Relaxed surfaces of AsMo5Ba6O24 (P-1)

Miller indices refer to the conventional cell with roughly a = 12.5 Å, b = 15.8 Å, c = 7.5 Å, alpha = 90.0°, beta = 119.9°, gamma = 108.4°. A slab's termination, or an adsorbate's site, needn't be the most stable one. Unless it was free, the lattice is the bulk crystal's, which may come from another functional.

A (001) slab (4 As, 24 Ba, 20 Mo and 96 O atoms, net moment 4 μB), relaxed in r2SCAN:
144
Lattice="12.4938 0 0 -4.9434 15.0423 0 0 0 27.4197" pbc="T T F"
O 8.033 12.428 6.746
O -1.593 12.612 6.749
O 5.707 2.676 6.793
O 10.471 4.792 6.817
O 0.82 5.16 6.812
O 5.47 7.372 6.773
O 8.328 7.69 6.779
O 0.52 9.912 6.786
O 3.379 10.221 6.803
O 7.885 0.002 6.894
O 2.858 2.288 6.87
O 5.773 14.615 6.972
Ba 8.109 3.734 7.685
Ba 3.138 6.315 7.71
Ba -1.851 8.832 7.685
Ba 5.678 11.439 7.721
Mo -3.031 12.57 7.747
Ba 0.685 13.85 7.703
As 9.265 0.06 7.799
Ba 0.532 1.24 7.796
Mo 4.309 2.51 7.833
Mo -0.605 5.023 7.822
Mo 6.894 7.553 7.779
Mo 1.942 10.078 7.796
O 9.56 1.551 8.516
O -3.098 14.137 8.621
O 7.014 6.035 8.736
O -0.754 6.577 8.707
O 6.758 9.092 8.693
O -2.969 11.082 8.745
O 1.804 11.608 8.723
O 4.521 1.021 8.811
O -0.445 3.542 8.825
O 4.195 4.045 8.756
O 2.043 8.562 8.755
O 4.533 13.736 8.809
O 9.417 4.79 9.839
O 9.314 7.783 9.823
O 4.33 10.309 9.839
O 1.917 2.268 9.86
O 6.852 2.74 9.858
O 1.807 5.282 9.858
O 4.439 7.319 9.855
O -0.598 9.826 9.857
O 6.889 12.345 9.94
O -0.624 12.813 9.851
O 1.988 14.828 9.892
O 11.946 0.158 10.099
Mo 1.852 3.78 10.81
Mo 9.361 6.294 10.791
Mo 4.38 8.821 10.809
Mo -0.612 11.321 10.818
Mo 6.832 1.268 10.858
Ba 10.587 2.521 10.908
Ba 5.617 5.043 10.879
Ba 0.628 7.567 10.876
Ba 8.13 10.08 10.865
Ba 3.137 12.568 10.935
As 6.781 13.691 10.918
Ba -1.873 15.04 10.874
O 5.356 1.238 11.839
O 0.409 3.745 11.831
O 3.296 3.814 11.824
O -1.681 6.332 11.801
O 7.914 6.272 11.809
O 2.932 8.795 11.825
O 5.831 8.856 11.818
O -2.061 11.349 11.837
O 0.851 11.302 11.803
O 5.404 13.766 11.847
O -4.258 13.892 11.802
O 8.285 1.319 11.858
O 2.041 1.273 13.098
O 11.619 1.316 13.14
O 6.649 3.744 13.1
O 9.547 3.83 13.096
O 1.665 6.272 13.087
O 4.567 6.332 13.087
O -0.418 8.847 13.09
O 9.173 8.793 13.08
O 4.208 11.282 13.107
O 7.132 11.349 13.094
O 2.135 13.845 13.14
O -0.704 13.757 13.183
Ba 9.35 0.015 14.04
Ba -0.647 5.06 14.03
Ba 6.866 7.568 14.03
Ba 1.889 10.105 14.028
Mo 0.592 1.306 14.116
Ba 4.347 2.526 14.052
Mo 8.099 3.793 14.112
Mo 3.115 6.312 14.096
Mo -1.875 8.83 14.091
Mo 5.671 11.337 14.097
Ba -3.096 12.616 14.077
As 0.749 13.945 14.058
O 0.554 12.456 14.93
O 5.627 0.262 15.027
O 3.05 7.816 15.047
O 5.652 12.837 15.039
O 8.159 2.314 15.093
O 0.576 2.806 15.069
O 3.151 4.829 15.074
O 8.029 5.293 15.067
O -1.858 7.345 15.068
O 5.707 9.858 15.087
O -1.945 10.327 15.052
O -4.334 14.862 15.094
O 5.447 6.565 16.147
O 0.465 9.095 16.133
O 10.682 1.036 16.225
O 2.957 1.549 16.174
O 5.711 3.518 16.22
O 10.445 4.08 16.161
O 0.7 6.05 16.201
O 3.24 11.112 16.229
O 8.016 11.603 16.19
O 3.01 13.979 16.238
O 8.157 8.55 16.256
O -1.857 13.544 16.324
Mo 10.547 2.577 17.136
Mo 5.577 5.065 17.123
Mo 0.582 7.593 17.108
As 2.939 12.5 17.117
Mo 3.03 0.071 17.187
Ba 6.816 1.249 17.234
Ba 1.832 3.805 17.229
Ba 9.334 6.316 17.223
Ba 4.336 8.819 17.197
Mo 8.045 10.096 17.159
Ba -0.715 11.303 17.241
Ba 6.866 13.854 17.212
O 1.548 12.378 18.005
O 4.32 13.032 18.003
O 9.109 2.459 18.132
O -0.526 2.75 18.145
O 4.146 4.941 18.127
O 6.998 5.254 18.131
O -0.85 7.488 18.113
O 2.008 7.755 18.115
O 6.585 10.049 18.136
O 1.588 0.033 18.184
O 4.463 0.233 18.183
O -3.042 10.214 18.194

A (001) slab with H added as an adsorbate (4 As, 24 Ba, 1 H, 20 Mo and 96 O atoms, net moment 3 μB), relaxed in r2SCAN with the first 48 atoms held:
145
Lattice="12.4938 0 0 -4.9434 15.0423 0 0 0 27.4197" pbc="T T F"
O 8.033 12.428 6.746
O -1.593 12.612 6.749
O 5.707 2.676 6.793
O 10.471 4.792 6.817
O 0.82 5.16 6.812
O 5.47 7.372 6.773
O 8.328 7.69 6.779
O 0.52 9.912 6.786
O 3.379 10.221 6.803
O 7.885 0.002 6.894
O 2.858 2.288 6.87
O 5.773 14.615 6.972
Ba 8.109 3.734 7.685
Ba 3.138 6.315 7.71
Ba -1.851 8.832 7.685
Ba 5.678 11.439 7.721
Mo -3.031 12.57 7.747
Ba 0.685 13.85 7.703
As 9.265 0.06 7.799
Ba 0.532 1.24 7.796
Mo 4.309 2.51 7.833
Mo -0.605 5.023 7.822
Mo 6.894 7.553 7.779
Mo 1.942 10.078 7.796
O 9.56 1.551 8.516
O -3.098 14.137 8.621
O 7.014 6.035 8.736
O -0.754 6.577 8.707
O 6.758 9.092 8.693
O -2.969 11.082 8.745
O 1.804 11.608 8.723
O 4.521 1.021 8.811
O -0.445 3.542 8.825
O 4.195 4.045 8.756
O 2.043 8.562 8.755
O 4.533 13.736 8.809
O 9.417 4.79 9.839
O 9.314 7.783 9.823
O 4.33 10.309 9.839
O 1.917 2.268 9.86
O 6.852 2.74 9.858
O 1.807 5.282 9.858
O 4.439 7.319 9.855
O -0.598 9.826 9.857
O 6.889 12.345 9.94
O -0.624 12.813 9.851
O 1.988 14.828 9.892
O 11.946 0.158 10.099
Mo 1.853 3.779 10.809
Mo 9.361 6.293 10.793
Mo 4.381 8.821 10.809
Mo -0.614 11.321 10.817
Mo 6.829 1.269 10.855
Ba 10.589 2.527 10.901
Ba 5.615 5.05 10.886
Ba 0.628 7.568 10.887
Ba 8.134 10.073 10.876
Ba 3.129 12.562 10.929
As 6.78 13.692 10.914
Ba -1.873 15.035 10.874
O 5.358 1.243 11.841
O 8.29 1.324 11.847
O 0.413 3.739 11.835
O 3.297 3.811 11.823
O -1.681 6.319 11.803
O 7.916 6.274 11.812
O 2.933 8.796 11.825
O 5.832 8.851 11.82
O 0.849 11.302 11.801
O -2.065 11.352 11.833
O 5.398 13.765 11.837
O -4.266 13.894 11.812
O 2.051 1.243 13.112
O 11.61 1.313 13.146
O 6.647 3.744 13.104
O 9.539 3.797 13.108
O 1.659 6.276 13.111
O 4.557 6.33 13.117
O 9.183 8.787 13.112
O -0.424 8.855 13.099
O 4.215 11.292 13.092
O 7.135 11.361 13.095
O -0.717 13.782 13.144
O 2.127 13.852 13.148
Ba 9.35 0.023 13.971
Ba -0.646 5.031 14.035
Ba 6.864 7.564 14.048
Ba 1.886 10.117 14.028
As 0.72 13.944 14.04
Mo 0.591 1.279 14.116
Ba 4.334 2.533 14.051
Mo 8.092 3.774 14.125
Mo 3.105 6.32 14.128
Mo -1.863 8.815 14.124
Mo 5.669 11.349 14.093
Ba -3.075 12.594 14.087
O 0.515 12.442 14.887
O 5.597 0.243 15.038
O 5.633 12.847 15.039
O 8.126 2.285 15.097
O 0.569 2.765 15.087
O 3.144 4.831 15.101
O 8.043 5.282 15.072
O -1.808 7.308 15.071
O 3.045 7.83 15.071
O 5.684 9.866 15.08
O -1.919 10.315 15.084
O -4.373 14.854 15.114
O 10.421 3.926 16.128
O 0.472 9.087 16.146
O 8.012 11.54 16.143
O 2.973 1.55 16.214
O 5.708 3.572 16.179
O 0.72 6.029 16.199
O 5.423 6.621 16.197
O 8.294 8.503 16.197
O 3.13 11.247 16.173
O -1.894 13.537 16.349
O 10.449 0.821 16.412
O 3.231 14.144 16.419
H 4.088 14.55 16.672
Mo 5.552 5.092 17.127
Mo 0.602 7.577 17.108
Mo 8.179 10.041 17.116
Mo 3.001 0.062 17.217
Ba 6.682 1.31 17.242
Mo 10.443 2.473 17.179
Ba 1.795 3.785 17.244
Ba 9.363 6.245 17.215
Ba 4.347 8.953 17.216
Ba -0.539 11.386 17.222
As 3.151 12.526 17.283
Ba 6.907 13.69 17.291
O 4.126 4.899 18.13
O 6.978 5.254 18.131
O -0.822 7.43 18.119
O 2.03 7.757 18.107
O 6.759 9.909 18.132
O -2.888 10.243 18.112
O 1.688 12.603 18.057
O 4.585 12.564 18.122
O 1.554 0.043 18.204
O 4.426 0.192 18.228
O 9.01 2.522 18.183
O -0.614 2.645 18.157

A (001) slab with H added as an adsorbate (4 As, 24 Ba, 1 H, 20 Mo and 96 O atoms, net moment 3 μB), relaxed in r2SCAN with the first 48 atoms held:
145
Lattice="12.4938 0 0 -4.9434 15.0423 0 0 0 27.4197" pbc="T T F"
O 8.033 12.428 6.746
O -1.593 12.612 6.749
O 5.707 2.676 6.793
O 10.471 4.792 6.817
O 0.82 5.16 6.812
O 5.47 7.372 6.773
O 8.328 7.69 6.779
O 0.52 9.912 6.786
O 3.379 10.221 6.803
O 7.885 0.002 6.894
O 2.858 2.288 6.87
O 5.773 14.615 6.972
Ba 8.109 3.734 7.685
Ba 3.138 6.315 7.71
Ba -1.851 8.832 7.685
Ba 5.678 11.439 7.721
Mo -3.031 12.57 7.747
Ba 0.685 13.85 7.703
As 9.265 0.06 7.799
Ba 0.532 1.24 7.796
Mo 4.309 2.51 7.833
Mo -0.605 5.023 7.822
Mo 6.894 7.553 7.779
Mo 1.942 10.078 7.796
O 9.56 1.551 8.516
O -3.098 14.137 8.621
O 7.014 6.035 8.736
O -0.754 6.577 8.707
O 6.758 9.092 8.693
O -2.969 11.082 8.745
O 1.804 11.608 8.723
O 4.521 1.021 8.811
O -0.445 3.542 8.825
O 4.195 4.045 8.756
O 2.043 8.562 8.755
O 4.533 13.736 8.809
O 9.417 4.79 9.839
O 9.314 7.783 9.823
O 4.33 10.309 9.839
O 1.917 2.268 9.86
O 6.852 2.74 9.858
O 1.807 5.282 9.858
O 4.439 7.319 9.855
O -0.598 9.826 9.857
O 6.889 12.345 9.94
O -0.624 12.813 9.851
O 1.988 14.828 9.892
O 11.946 0.158 10.099
Mo 1.847 3.778 10.807
Mo 9.362 6.294 10.793
Mo 4.377 8.822 10.808
Mo -0.614 11.32 10.818
Mo 6.829 1.271 10.86
Ba 10.582 2.515 10.906
Ba 5.612 5.042 10.876
Ba 0.631 7.567 10.876
Ba 8.13 10.073 10.86
Ba 3.118 12.575 10.925
As 6.774 13.691 10.918
Ba -1.856 15.027 10.888
O 5.344 1.276 11.823
O 0.406 3.739 11.831
O 3.288 3.817 11.825
O -1.678 6.334 11.802
O 7.913 6.278 11.81
O 2.932 8.8 11.83
O 5.826 8.864 11.822
O -2.074 11.333 11.821
O 0.845 11.29 11.81
O 5.397 13.762 11.847
O -4.271 13.902 11.808
O 8.284 1.342 11.861
O 2.083 13.918 13.037
O 2.021 1.23 13.109
O 6.635 3.759 13.087
O 9.542 3.873 13.053
O 1.662 6.28 13.114
O 4.562 6.339 13.111
O -0.41 8.846 13.081
O 9.187 8.783 13.085
O 4.184 11.305 13.117
O 7.122 11.344 13.101
O 11.582 1.328 13.174
O -0.734 13.732 13.157
Ba 4.302 2.54 14.043
Ba -0.625 5.028 14.029
Ba 6.856 7.581 14.03
Ba 1.889 10.123 14.041
Ba -3.083 12.61 14.04
As 0.713 14.007 13.987
Ba 4.348 15.024 14.035
Mo 0.573 1.267 14.125
Mo 8.1 3.817 14.073
Mo 3.112 6.326 14.124
Mo -1.858 8.813 14.09
Mo 5.656 11.342 14.095
O 5.579 0.357 14.914
O 8.202 2.335 15.05
O 8.05 5.308 15.043
O -1.908 10.324 15.043
O 0.681 12.561 14.984
O 0.649 2.751 15.101
O 3.157 4.843 15.105
O -1.818 7.319 15.053
O 3.051 7.83 15.074
O 5.643 9.871 15.095
O 5.599 12.822 15.065
O -4.342 14.834 15.112
O 5.739 3.581 16.141
O 0.461 9.04 16.112
O 2.779 13.933 16.139
O 10.66 0.991 16.222
O 10.505 4.047 16.172
O 0.723 5.998 16.225
O 5.456 6.62 16.195
O 8.246 8.552 16.185
O 7.994 11.583 16.165
O -1.821 13.475 16.241
O 3.171 1.486 16.417
O 2.957 11.095 16.43
Ba 6.826 1.32 17.086
Mo 10.568 2.532 17.134
Mo 5.592 5.085 17.112
Mo 0.597 7.551 17.109
Mo 8.123 10.075 17.122
As 3.092 12.611 17.141
Ba 9.356 6.285 17.196
Ba 4.326 8.901 17.243
Ba -0.629 11.23 17.17
Ba 1.867 3.753 17.258
Ba 6.846 13.797 17.255
Mo -1.732 14.942 17.251
O 4.469 12.844 18.031
O 9.12 2.448 18.117
O -0.498 2.647 18.147
O 4.175 4.895 18.128
O 7.024 5.231 18.112
O -0.835 7.451 18.114
O 2.014 7.748 18.121
O 6.7 9.948 18.137
O -2.931 10.234 18.115
O -0.199 14.822 18.147
O 1.648 12.578 18.223
H 1.208 13.448 18.265
O -3.121 14.862 18.304

A (001) slab with H added as an adsorbate (4 As, 24 Ba, 1 H, 20 Mo and 96 O atoms, net moment 3 μB), relaxed in r2SCAN with the first 48 atoms held:
145
Lattice="12.4938 0 0 -4.9434 15.0423 0 0 0 27.4197" pbc="T T F"
O 8.033 12.428 6.746
O -1.593 12.612 6.749
O 5.707 2.676 6.793
O 10.471 4.792 6.817
O 0.82 5.16 6.812
O 5.47 7.372 6.773
O 8.328 7.69 6.779
O 0.52 9.912 6.786
O 3.379 10.221 6.803
O 7.885 0.002 6.894
O 2.858 2.288 6.87
O 5.773 14.615 6.972
Ba 8.109 3.734 7.685
Ba 3.138 6.315 7.71
Ba -1.851 8.832 7.685
Ba 5.678 11.439 7.721
Mo -3.031 12.57 7.747
Ba 0.685 13.85 7.703
As 9.265 0.06 7.799
Ba 0.532 1.24 7.796
Mo 4.309 2.51 7.833
Mo -0.605 5.023 7.822
Mo 6.894 7.553 7.779
Mo 1.942 10.078 7.796
O 9.56 1.551 8.516
O -3.098 14.137 8.621
O 7.014 6.035 8.736
O -0.754 6.577 8.707
O 6.758 9.092 8.693
O -2.969 11.082 8.745
O 1.804 11.608 8.723
O 4.521 1.021 8.811
O -0.445 3.542 8.825
O 4.195 4.045 8.756
O 2.043 8.562 8.755
O 4.533 13.736 8.809
O 9.417 4.79 9.839
O 9.314 7.783 9.823
O 4.33 10.309 9.839
O 1.917 2.268 9.86
O 6.852 2.74 9.858
O 1.807 5.282 9.858
O 4.439 7.319 9.855
O -0.598 9.826 9.857
O 6.889 12.345 9.94
O -0.624 12.813 9.851
O 1.988 14.828 9.892
O 11.946 0.158 10.099
Mo 1.848 3.78 10.81
Mo 9.362 6.294 10.791
Mo 4.382 8.82 10.808
Mo -0.612 11.321 10.817
Mo 6.829 1.268 10.859
Ba 10.583 2.516 10.913
Ba 5.618 5.041 10.877
Ba 0.628 7.568 10.874
Ba 8.129 10.08 10.866
Ba 3.137 12.572 10.931
As 6.781 13.692 10.92
Ba -1.874 15.039 10.874
O 5.349 1.243 11.834
O 0.406 3.745 11.831
O 3.293 3.818 11.823
O -1.681 6.334 11.802
O 7.916 6.275 11.81
O 2.935 8.794 11.826
O 5.833 8.855 11.818
O -2.061 11.342 11.835
O 0.853 11.299 11.799
O 5.404 13.767 11.848
O -4.257 13.89 11.803
O 8.28 1.322 11.863
O 2.032 1.28 13.091
O 11.611 1.308 13.147
O 6.652 3.749 13.102
O 9.551 3.84 13.092
O 1.664 6.274 13.085
O 4.569 6.33 13.087
O -0.418 8.848 13.094
O 9.173 8.808 13.097
O 4.209 11.293 13.111
O 7.126 11.352 13.098
O 2.114 13.866 13.108
O -0.713 13.732 13.169
Ba 4.339 2.537 14.046
Ba -0.646 5.063 14.032
Ba 6.875 7.563 14.032
Ba 1.889 10.113 14.019
As 0.738 13.959 14.041
Mo 0.588 1.304 14.115
Mo 8.105 3.794 14.11
Mo 3.115 6.315 14.093
Mo -1.87 8.837 14.101
Mo 5.669 11.334 14.104
Ba -3.094 12.606 14.071
Ba 4.382 15.031 14.059
O 0.566 12.475 14.927
O 5.582 0.288 14.987
O 3.052 7.822 15.041
O 8.176 2.312 15.085
O 0.581 2.806 15.067
O 3.148 4.835 15.075
O 8.042 5.293 15.069
O -1.854 7.35 15.076
O 5.712 9.843 15.076
O -1.926 10.333 15.066
O 5.66 12.826 15.061
O -4.315 14.859 15.094
O 5.453 6.563 16.15
O 0.48 9.107 16.147
O 10.711 1.033 16.21
O 2.97 1.553 16.199
O 5.731 3.522 16.205
O 10.456 4.078 16.178
O 0.708 6.062 16.203
O 3.265 11.137 16.171
O 8.017 11.599 16.198
O 8.168 8.555 16.28
O -1.861 13.539 16.31
O 3.059 13.991 16.256
Mo 10.557 2.563 17.135
Mo 5.592 5.058 17.12
Mo 0.597 7.602 17.116
As 2.971 12.529 17.063
Mo 3.034 0.058 17.187
Ba 6.819 1.197 17.183
Ba 1.835 3.808 17.227
Ba 9.345 6.314 17.226
Ba 4.348 8.822 17.166
Mo 8.061 10.102 17.18
Ba -0.666 11.334 17.241
Ba 6.894 13.865 17.193
O 1.638 12.358 18.038
O 9.119 2.414 18.124
O 4.159 4.92 18.122
O 7.011 5.252 18.13
O -0.832 7.491 18.125
O 2.028 7.761 18.117
O 1.593 0.01 18.188
O 4.472 0.182 18.181
O -0.52 2.729 18.153
O 6.602 10.051 18.165
O -3.017 10.24 18.201
O 4.419 12.701 18.155
H 4.285 12.16 18.944

A (001) slab with H added as an adsorbate (4 As, 24 Ba, 1 H, 20 Mo and 96 O atoms, net moment 3 μB), relaxed in r2SCAN with the first 48 atoms held:
145
Lattice="12.4938 0 0 -4.9434 15.0423 0 0 0 27.4197" pbc="T T F"
O 8.033 12.428 6.746
O -1.593 12.612 6.749
O 5.707 2.676 6.793
O 10.471 4.792 6.817
O 0.82 5.16 6.812
O 5.47 7.372 6.773
O 8.328 7.69 6.779
O 0.52 9.912 6.786
O 3.379 10.221 6.803
O 7.885 0.002 6.894
O 2.858 2.288 6.87
O 5.773 14.615 6.972
Ba 8.109 3.734 7.685
Ba 3.138 6.315 7.71
Ba -1.851 8.832 7.685
Ba 5.678 11.439 7.721
Mo -3.031 12.57 7.747
Ba 0.685 13.85 7.703
As 9.265 0.06 7.799
Ba 0.532 1.24 7.796
Mo 4.309 2.51 7.833
Mo -0.605 5.023 7.822
Mo 6.894 7.553 7.779
Mo 1.942 10.078 7.796
O 9.56 1.551 8.516
O -3.098 14.137 8.621
O 7.014 6.035 8.736
O -0.754 6.577 8.707
O 6.758 9.092 8.693
O -2.969 11.082 8.745
O 1.804 11.608 8.723
O 4.521 1.021 8.811
O -0.445 3.542 8.825
O 4.195 4.045 8.756
O 2.043 8.562 8.755
O 4.533 13.736 8.809
O 9.417 4.79 9.839
O 9.314 7.783 9.823
O 4.33 10.309 9.839
O 1.917 2.268 9.86
O 6.852 2.74 9.858
O 1.807 5.282 9.858
O 4.439 7.319 9.855
O -0.598 9.826 9.857
O 6.889 12.345 9.94
O -0.624 12.813 9.851
O 1.988 14.828 9.892
O 11.946 0.158 10.099
Mo 1.844 3.777 10.806
Mo 9.361 6.294 10.793
Mo 4.374 8.822 10.808
Mo -0.618 11.32 10.819
Mo 6.828 1.271 10.86
Ba 10.579 2.515 10.9
Ba 5.609 5.037 10.872
Ba 0.632 7.568 10.874
Ba 8.125 10.075 10.857
Ba 3.105 12.575 10.928
As 6.771 13.691 10.916
Ba -1.847 15.022 10.898
O 5.338 1.297 11.812
O 0.401 3.738 11.83
O 3.283 3.819 11.827
O -1.681 6.337 11.803
O 7.911 6.278 11.808
O 2.931 8.805 11.832
O 5.823 8.865 11.824
O -2.081 11.326 11.816
O 0.836 11.284 11.821
O 5.392 13.759 11.844
O -4.277 13.905 11.811
O 8.284 1.352 11.861
O 9.539 3.879 13.049
O 2.053 13.937 13.002
O 2.005 1.24 13.102
O 6.631 3.762 13.09
O 1.659 6.276 13.111
O 4.559 6.337 13.108
O -0.403 8.838 13.087
O 9.188 8.782 13.08
O 4.176 11.311 13.134
O 7.114 11.343 13.106
O 11.567 1.323 13.17
O -0.752 13.738 13.165
Ba 4.297 2.529 14.034
Ba -0.63 5.029 14.021
Ba 6.856 7.578 14.021
Ba -3.076 12.62 14.025
As 0.695 14.005 13.981
Ba 4.327 15.009 14.004
Mo 0.559 1.268 14.118
Mo 8.099 3.814 14.07
Mo 3.109 6.319 14.121
Mo -1.858 8.813 14.084
Ba 1.893 10.128 14.058
Mo 5.653 11.34 14.105
O 5.583 0.371 14.897
O 8.202 2.329 15.043
O 8.045 5.302 15.046
O -1.909 10.325 15.035
O 0.632 2.75 15.099
O 3.148 4.836 15.102
O -1.831 7.324 15.057
O 3.043 7.822 15.075
O 5.637 9.866 15.101
O 0.794 12.614 15.064
O 5.591 12.82 15.077
O -4.347 14.837 15.109
O 2.672 13.815 16.038
O 0.458 9.039 16.118
O 10.628 0.981 16.2
O 5.734 3.553 16.155
O 10.498 4.043 16.168
O 0.703 5.994 16.228
O 5.454 6.59 16.169
O 8.207 8.55 16.208
O 7.988 11.584 16.16
O -1.821 13.471 16.237
O 3.171 1.479 16.425
O 2.993 11.031 16.535
Ba 6.819 1.297 17.06
Mo 10.549 2.521 17.117
Mo 5.588 5.068 17.105
Mo 0.585 7.547 17.112
Mo 8.091 10.084 17.129
Ba 1.854 3.745 17.248
Ba 9.347 6.283 17.192
Ba -0.663 11.215 17.17
As 3.039 12.583 17.151
Ba 6.843 13.816 17.241
Ba 4.333 8.833 17.251
Mo -1.727 14.933 17.25
O 4.386 13.027 18.004
O 9.103 2.443 18.102
O -0.514 2.613 18.129
O 4.165 4.9 18.118
O 7.013 5.232 18.111
O -0.85 7.456 18.115
O 2.001 7.728 18.127
O 6.661 9.986 18.14
O -2.964 10.236 18.125
O -0.188 14.806 18.143
O 1.599 12.568 18.222
H 1.156 13.441 18.266
O -3.113 14.848 18.306

A (001) slab with H added as an adsorbate (4 As, 24 Ba, 1 H, 20 Mo and 96 O atoms, net moment 3 μB), relaxed in r2SCAN with the first 48 atoms held:
145
Lattice="12.4938 0 0 -4.9434 15.0423 0 0 0 27.4197" pbc="T T F"
O 8.033 12.428 6.746
O -1.593 12.612 6.749
O 5.707 2.676 6.793
O 10.471 4.792 6.817
O 0.82 5.16 6.812
O 5.47 7.372 6.773
O 8.328 7.69 6.779
O 0.52 9.912 6.786
O 3.379 10.221 6.803
O 7.885 0.002 6.894
O 2.858 2.288 6.87
O 5.773 14.615 6.972
Ba 8.109 3.734 7.685
Ba 3.138 6.315 7.71
Ba -1.851 8.832 7.685
Ba 5.678 11.439 7.721
Mo -3.031 12.57 7.747
Ba 0.685 13.85 7.703
As 9.265 0.06 7.799
Ba 0.532 1.24 7.796
Mo 4.309 2.51 7.833
Mo -0.605 5.023 7.822
Mo 6.894 7.553 7.779
Mo 1.942 10.078 7.796
O 9.56 1.551 8.516
O -3.098 14.137 8.621
O 7.014 6.035 8.736
O -0.754 6.577 8.707
O 6.758 9.092 8.693
O -2.969 11.082 8.745
O 1.804 11.608 8.723
O 4.521 1.021 8.811
O -0.445 3.542 8.825
O 4.195 4.045 8.756
O 2.043 8.562 8.755
O 4.533 13.736 8.809
O 9.417 4.79 9.839
O 9.314 7.783 9.823
O 4.33 10.309 9.839
O 1.917 2.268 9.86
O 6.852 2.74 9.858
O 1.807 5.282 9.858
O 4.439 7.319 9.855
O -0.598 9.826 9.857
O 6.889 12.345 9.94
O -0.624 12.813 9.851
O 1.988 14.828 9.892
O 11.946 0.158 10.099
Mo 1.85 3.78 10.81
Mo 9.362 6.294 10.792
Mo 4.382 8.821 10.808
Mo -0.612 11.321 10.816
Ba 3.068 -0.001 10.873
Mo 6.83 1.268 10.859
Ba 10.585 2.515 10.915
Ba 5.618 5.043 10.879
Ba 0.627 7.566 10.875
Ba 8.132 10.077 10.866
Ba 3.139 12.573 10.93
As 6.78 13.691 10.92
O 5.352 1.242 11.836
O 0.407 3.747 11.831
O 3.294 3.817 11.824
O -1.681 6.331 11.802
O 7.915 6.274 11.81
O 2.933 8.792 11.823
O 5.833 8.855 11.818
O -2.062 11.346 11.835
O 0.854 11.304 11.796
O -4.257 13.89 11.802
O 8.281 1.319 11.863
O 5.405 13.768 11.852
O 2.033 1.278 13.096
O 6.653 3.748 13.102
O 9.551 3.836 13.096
O 1.664 6.28 13.094
O 4.568 6.333 13.091
O 9.172 8.798 13.095
O -0.425 8.854 13.085
O 4.218 11.285 13.092
O 7.134 11.35 13.096
O 2.125 13.852 13.123
O 11.614 1.31 13.155
O -0.712 13.75 13.164
Ba -0.641 5.059 14.036
Ba 6.869 7.565 14.035
Ba 1.884 10.107 14.005
As 0.739 13.953 14.041
Mo 0.592 1.303 14.123
Ba 4.342 2.538 14.05
Mo 8.104 3.797 14.113
Mo 3.117 6.322 14.101
Mo -1.871 8.832 14.1
Mo 5.671 11.336 14.093
Ba -3.088 12.604 14.075
Ba 4.385 15.038 14.069
O 0.554 12.462 14.91
O 5.604 0.275 14.998
O 3.063 7.829 15.048
O 8.176 2.315 15.091
O 0.592 2.806 15.073
O 3.159 4.84 15.081
O 8.046 5.299 15.066
O -1.832 7.342 15.069
O 5.713 9.855 15.078
O -1.924 10.331 15.063
O 5.664 12.83 15.05
O -4.306 14.855 15.1
O 0.49 9.106 16.143
O 3.228 11.182 16.103
O 10.741 1.043 16.201
O 2.98 1.552 16.206
O 5.737 3.548 16.19
O 10.457 4.08 16.187
O 0.728 6.06 16.199
O 5.46 6.594 16.184
O 8.224 8.565 16.22
O 8.025 11.61 16.214
O -1.839 13.542 16.302
O 3.153 14.027 16.354
Mo 10.572 2.563 17.139
Mo 5.6 5.072 17.127
Mo 0.611 7.6 17.112
As 2.986 12.527 17.075
Mo 3.039 0.053 17.189
Ba 6.816 1.221 17.187
Ba 1.85 3.815 17.232
Ba 9.355 6.323 17.221
Ba 4.342 8.893 17.18
Mo 8.106 10.087 17.159
Ba -0.647 11.331 17.232
Ba 6.886 13.857 17.188
O 9.135 2.389 18.129
O 4.174 4.911 18.135
O 7.028 5.243 18.13
O -0.817 7.481 18.121
O 2.04 7.766 18.114
O 1.652 12.37 18.051
O 4.469 0.18 18.192
O -0.507 2.737 18.157
O 6.663 9.979 18.154
O -2.968 10.216 18.177
O 4.419 12.472 18.192
O -3.354 15.032 18.179
H 4.066 12.414 19.088
